Relaxed point defects in CaSb2O4 (C2/m)

Each is one defect in a periodic cell, named by the atoms that it adds and removes. Nearby atoms may have rearranged, and its site needn't be the most stable one. Unless it was free, the lattice is the bulk crystal's, which may come from another functional.

N in place of one O atom (Ca8NO31Sb16, charge +1), loosely relaxed in r2SCAN+rVV10:
56
Lattice="0.7192 -8.1654 -5.9139 -0.7192 -8.1654 5.9139 -8.768 -2.0414 -5.9293" pbc="T T T"
Ca -3.633 -8.152 -7.402
Sb -6.808 -14.175 -7.035
Sb -6.803 -6.152 -6.851
Sb -6.831 -10.196 -6.848
O -4.922 -10.199 -6.701
O -4.893 -6.149 -6.718
O -7.122 -12.307 -6.168
O -6.989 -8.19 -6.171
O -7.047 -4.088 -6.213
O -1.011 -10.185 -5.598
O -7.557 -14.575 -5.077
O -3.111 -12.121 -5.054
O -3.153 -8.142 -5.108
N -7.6 -1.912 -5.091
Sb -1.225 -8.164 -4.898
O -7.033 -10.245 -4.789
O -6.991 -6.108 -4.801
Sb -6.998 -16.412 -4.716
Ca -4.157 -14.153 -4.438
Ca -4.344 -10.142 -4.401
Ca -4.377 -6.163 -4.396
Sb -7.393 -12.191 -4.159
Sb -7.369 -8.135 -4.166
Sb -7.391 -4.026 -4.192
O -5.576 -12.403 -3.57
O -5.57 -3.892 -3.57
O -5.59 -16.231 -3.506
O -5.562 -8.177 -3.507
O -3.171 -14.291 -2.36
O -3.216 -2.019 -2.364
O -3.334 -10.201 -2.33
O -3.352 -6.12 -2.321
Sb -1.368 -14.301 -1.663
Sb -1.524 -10.2 -1.676
Sb -1.533 -6.133 -1.695
Sb -1.401 -2.009 -1.699
Ca -4.373 -12.333 -1.489
Ca -4.388 -3.991 -1.494
Ca -4.578 -8.186 -1.425
O -1.765 -16.315 -1.052
Sb -7.514 -10.357 -1.137
O -1.802 -8.163 -1.05
O -1.738 -4.064 -1.08
O -1.746 -12.264 -1.042
O -5.636 -10.447 -0.74
O -5.67 -5.855 -0.718
O -7.059 -8.153 -0.648
O -1.984 -10.211 0.332
O -1.974 -6.106 0.314
O -1.637 -14.298 0.365
O -3.838 -12.394 0.851
O -3.952 -8.158 0.852
Sb -1.919 -12.279 1.003
Sb -2.03 -8.158 0.974
Sb -1.913 -4.046 0.958
Ca -4.857 -10.362 1.451

N in place of one O atom (Ca8NO31Sb16, charge +3, atomic moments summing to 1.5 μB), loosely relaxed in r2SCAN+rVV10:
56
Lattice="0.7192 -8.1654 -5.9139 -0.7192 -8.1654 5.9139 -8.768 -2.0414 -5.9293" pbc="T T T"
O -3.719 -10.203 -7.854
Ca -3.67 -7.704 -7.426
Sb -6.813 -6.163 -6.999
Sb -6.77 -14.33 -6.936
Sb -6.819 -10.233 -6.942
N -4.559 -10.207 -6.923
O -4.925 -5.874 -6.752
O -7.809 -4.111 -6.408
O -6.73 -12.23 -6.3
O -6.678 -8.169 -6.326
O -1.095 -10.204 -5.524
O -3.194 -12.203 -5.208
O -3.211 -8.177 -5.206
O -6.794 -10.184 -4.956
O -7.033 -6.075 -4.979
O -7.071 -14.281 -4.912
Sb -1.307 -8.111 -4.917
O -6.986 -2.158 -4.916
Ca -4.298 -14.294 -4.454
Ca -4.349 -6.08 -4.451
Sb -7.231 -12.248 -4.266
Ca -4.266 -10.203 -4.34
Sb -7.238 -8.143 -4.305
Sb -7.359 -16.302 -4.23
Sb -7.477 -4.117 -4.2
O -5.451 -12.286 -3.564
O -5.591 -16.253 -3.475
O -5.495 -8.108 -3.522
O -5.65 -4.168 -3.52
O -3.124 -14.241 -2.455
O -3.119 -6.173 -2.463
O -3.158 -10.19 -2.366
Sb -1.356 -14.224 -1.665
Sb -1.352 -10.211 -1.66
Sb -1.37 -6.185 -1.641
Ca -4.312 -12.176 -1.514
Ca -4.342 -8.24 -1.484
Ca -4.369 -4.506 -1.537
Sb -0.966 -2.038 -1.421
O -1.567 -16.355 -1.011
O -1.741 -12.226 -1.039
Sb -7.565 -10.126 -1.043
O -1.721 -8.188 -1.023
O -1.559 -4.064 -1.01
O -5.658 -10.291 -0.88
O -5.582 -6.27 -0.817
O -7.63 -8.19 -0.31
O -2.013 -14.275 0.273
O -2.051 -6.137 0.287
O -1.689 -10.211 0.361
O -3.885 -12.117 0.907
O -3.892 -8.332 0.895
Sb -1.965 -12.231 1.015
Sb -1.976 -8.199 1.024
Sb -2.014 -4.128 1
Ca -5.229 -10.241 1.411

N in place of one O atom (Ca8NO31Sb16, atomic moments summing to 0.7 μB), loosely relaxed in r2SCAN+rVV10:
56
Lattice="0.7192 -8.1654 -5.9139 -0.7192 -8.1654 5.9139 -8.768 -2.0414 -5.9293" pbc="T T T"
Ca -3.66 -8.15 -7.415
Sb -6.811 -14.257 -6.921
Sb -6.805 -10.208 -6.867
Sb -6.813 -6.126 -6.847
O -4.892 -10.179 -6.734
O -4.897 -6.148 -6.735
O -6.976 -12.247 -6.198
O -7.029 -8.186 -6.218
O -6.976 -4.109 -6.191
O -1.101 -10.201 -5.638
O -3.149 -12.213 -5.092
O -3.171 -8.149 -5.1
Sb -1.255 -8.17 -4.951
O -7.18 -14.314 -4.884
N -7.179 -2.031 -4.854
O -6.991 -10.213 -4.816
O -6.98 -6.156 -4.813
Ca -4.322 -14.25 -4.432
Ca -4.384 -10.189 -4.413
Ca -4.42 -6.129 -4.401
Sb -7.239 -16.364 -4.34
Sb -7.354 -12.231 -4.188
Sb -7.357 -8.164 -4.191
Sb -7.388 -4.046 -4.159
O -5.539 -12.309 -3.55
O -5.508 -16.266 -3.532
O -5.548 -8.18 -3.521
O -5.558 -4.041 -3.514
O -3.23 -14.286 -2.39
O -3.284 -10.189 -2.373
O -3.283 -6.138 -2.379
O -3.242 -2.038 -2.408
Sb -1.425 -14.285 -1.714
Sb -1.472 -10.213 -1.72
Sb -1.471 -6.134 -1.735
Sb -1.437 -2.027 -1.734
Ca -4.42 -12.27 -1.499
Ca -4.479 -8.183 -1.482
Ca -4.402 -4.059 -1.505
O -1.785 -16.322 -1.093
O -1.796 -12.256 -1.086
O -1.747 -8.171 -1.09
O -1.755 -4.08 -1.113
Sb -7.569 -10.241 -0.996
O -5.643 -10.281 -0.82
O -5.626 -6.044 -0.806
O -7.488 -8.133 -0.399
O -1.736 -14.29 0.312
O -1.856 -10.209 0.292
O -1.877 -6.121 0.273
O -3.898 -12.29 0.821
O -3.903 -8.171 0.807
Sb -1.989 -8.166 0.945
Sb -1.953 -4.075 0.931
Sb -1.984 -12.25 0.962
Ca -5.098 -10.249 1.486

N in place of one O atom (Ca8NO31Sb16, charge +2, atomic moments summing to 0.7 μB), loosely relaxed in r2SCAN+rVV10:
56
Lattice="0.7192 -8.1654 -5.9139 -0.7192 -8.1654 5.9139 -8.768 -2.0414 -5.9293" pbc="T T T"
Ca -3.985 -7.965 -7.289
Sb -6.8 -14.276 -6.897
Sb -6.74 -10.183 -6.898
O -4.814 -10.22 -6.802
Sb -6.848 -6.073 -6.839
O -4.944 -5.946 -6.661
O -6.916 -12.222 -6.251
O -6.741 -8.124 -6.21
O -7.116 -4.047 -6.191
O -0.924 -9.881 -5.685
O -3.072 -12.163 -5.168
O -3.193 -8.15 -5.087
O -7.055 -14.254 -4.86
O -6.901 -10.187 -4.853
O -7.093 -6.094 -4.808
O -7.029 -2.006 -4.805
Sb -1.344 -8.202 -4.637
Ca -4.39 -14.316 -4.406
Ca -4.37 -10.22 -4.423
Ca -4.416 -6.052 -4.35
Sb -7.388 -16.283 -4.21
Sb -7.286 -12.217 -4.234
Sb -7.29 -8.165 -4.22
Sb -7.377 -4.047 -4.159
O -5.473 -12.265 -3.585
O -5.59 -16.271 -3.506
O -5.516 -8.11 -3.488
O -5.541 -4.06 -3.546
N -2.888 -2.07 -2.549
O -3.188 -10.249 -2.372
O -3.291 -14.241 -2.324
O -3.149 -6.011 -2.338
Sb -1.444 -14.275 -1.835
Sb -1.397 -10.199 -1.679
Sb -1.365 -6.153 -1.636
Sb -1.015 -2.106 -1.643
Ca -4.461 -12.21 -1.5
Ca -4.427 -8.172 -1.481
Ca -4.494 -4.142 -1.473
O -1.58 -12.42 -1.013
O -1.751 -8.189 -1.031
Sb -7.574 -10.156 -0.94
O -1.348 -3.997 -0.91
O -5.655 -10.215 -0.83
O -5.601 -6.115 -0.81
O -7.648 -8.139 -0.294
O -1.576 -14.86 0.069
O -1.84 -10.296 0.33
O -1.866 -6.088 0.363
O -3.843 -12.303 0.795
O -3.903 -8.192 0.812
Sb -1.955 -12.227 0.987
Sb -2.003 -8.183 1.008
Sb -1.915 -4.109 1.036
Ca -5.219 -10.155 1.475
O -3.456 -8.917 3.7

N in place of one O atom (Ca20NO79Sb40, charge -1), loosely relaxed in r2SCAN+rVV10:
140
Lattice="9.4872 10.2068 0.0154 -9.4872 10.2068 -0.0154 -1.4384 -8.1654 11.8279" pbc="T T T"
O -1.844 2.039 0.296
O -1.839 6.123 0.296
O 7.642 8.165 0.311
O -1.835 10.205 0.298
O -1.839 14.288 0.295
O -3.893 4.077 0.824
O 5.594 6.129 0.839
O -3.9 8.162 0.82
O 5.593 10.207 0.837
O -3.9 12.251 0.82
Sb -1.981 4.08 0.958
Sb -1.988 8.164 0.958
Sb 7.508 10.205 0.979
Sb -1.988 12.247 0.957
Sb -1.981 16.33 0.958
O 1.776 4.131 1.097
O 1.769 8.18 1.109
N -7.772 10.206 1.114
O 1.768 12.233 1.11
O 1.775 16.282 1.099
Ca 4.358 4.072 1.517
Ca -5.129 6.133 1.503
Ca 4.388 8.167 1.516
Ca -5.164 10.207 1.495
Ca 4.389 12.247 1.517
Sb 1.417 1.962 1.747
Sb 1.434 6.115 1.721
Sb -8.07 8.245 1.733
Sb 1.437 10.207 1.738
Sb 1.434 14.299 1.723
O 3.236 6.139 2.419
O -6.25 8.13 2.421
O 3.24 10.207 2.423
O -6.251 12.282 2.422
O 3.236 14.273 2.419
O -3.955 2.037 3.524
O 5.528 4.088 3.533
O -3.959 6.115 3.518
O 5.532 8.167 3.539
O -3.969 10.205 3.515
Sb -2.152 2.038 4.201
Sb -2.156 6.118 4.195
Sb 7.334 8.164 4.217
Sb -2.167 10.203 4.188
Sb -2.158 14.289 4.195
Ca -5.12 4.08 4.412
Ca 4.368 6.126 4.428
Ca -5.12 8.158 4.408
Ca 4.37 10.207 4.434
Ca -5.121 12.25 4.408
O -2.482 -0.002 4.829
O -2.482 4.078 4.825
O 7.003 6.124 4.841
O -2.485 8.161 4.818
O -2.486 12.248 4.819
Sb 1.253 -0.001 4.979
Sb 1.254 4.082 4.972
Sb -8.236 6.125 4.959
Sb 1.253 8.168 4.982
Sb 1.254 12.25 4.981
O 3.167 4.089 5.117
O -6.323 6.117 5.101
O 3.168 8.169 5.118
O -6.322 10.205 5.098
O 3.168 12.246 5.117
O 1.123 2.042 5.64
O 1.119 6.128 5.64
O -8.367 8.167 5.626
O 1.114 10.208 5.642
O 1.115 14.287 5.642
O -2.553 -2.043 6.211
O -2.552 2.039 6.21
O 6.931 4.081 6.22
O -2.554 6.122 6.204
O -2.563 10.205 6.198
O -4.602 -0.001 6.735
O -4.603 4.082 6.731
O -4.603 8.164 6.734
O 4.884 2.043 6.751
O 4.884 6.125 6.75
Sb -2.691 -0.002 6.873
Sb -2.692 4.082 6.868
Sb 6.796 6.121 6.884
Sb -2.691 8.165 6.862
Sb -2.691 12.245 6.863
O 1.046 0.002 7.023
O 1.049 4.083 7.02
O -8.441 6.127 7.007
O 1.045 8.166 7.025
O 1.048 12.249 7.026
Ca 3.678 -0.001 7.43
Ca -5.812 2.042 7.421
Ca 3.677 4.085 7.433
Ca -5.81 6.122 7.417
Ca 3.674 8.168 7.438
Sb 0.721 -2.042 7.65
Sb 0.72 2.045 7.648
Sb -8.768 4.083 7.637
Sb 0.719 6.126 7.647
Sb 0.719 10.213 7.654
O 2.524 2.042 8.322
O -6.96 4.088 8.296
O 2.524 6.122 8.32
O -6.962 8.169 8.304
O 2.527 10.205 8.313
O -4.677 -2.043 9.434
O 4.812 -0.001 9.447
O -4.667 2.04 9.424
O 4.812 4.081 9.45
O -4.676 6.123 9.431
Sb -2.878 -2.041 10.118
Sb -2.872 2.039 10.119
Sb 6.612 4.078 10.135
Sb -2.877 6.12 10.117
Sb -2.876 10.207 10.119
Ca -5.864 0.012 10.34
Ca 3.651 2.04 10.348
Ca -5.862 4.07 10.338
Ca -5.844 8.16 10.335
Ca 3.641 6.127 10.351
O -3.21 -4.084 10.742
O -3.207 -0.001 10.743
O -3.207 4.08 10.742
O -3.21 8.164 10.741
O 6.27 2.04 10.759
Sb 0.53 -4.08 10.9
Sb 0.532 0.007 10.89
Sb -8.982 2.04 10.917
Sb 0.531 4.075 10.892
Sb 0.53 8.161 10.901
O 2.449 0.007 11.022
O -7.033 2.04 10.982
O 2.448 4.074 11.023
O -7.037 6.133 11
O 2.45 8.153 11.017
O 0.391 -2.002 11.539
O -9.092 4.137 11.529
O 0.39 6.084 11.541
O 0.396 10.151 11.546
O 0.391 2.041 11.558
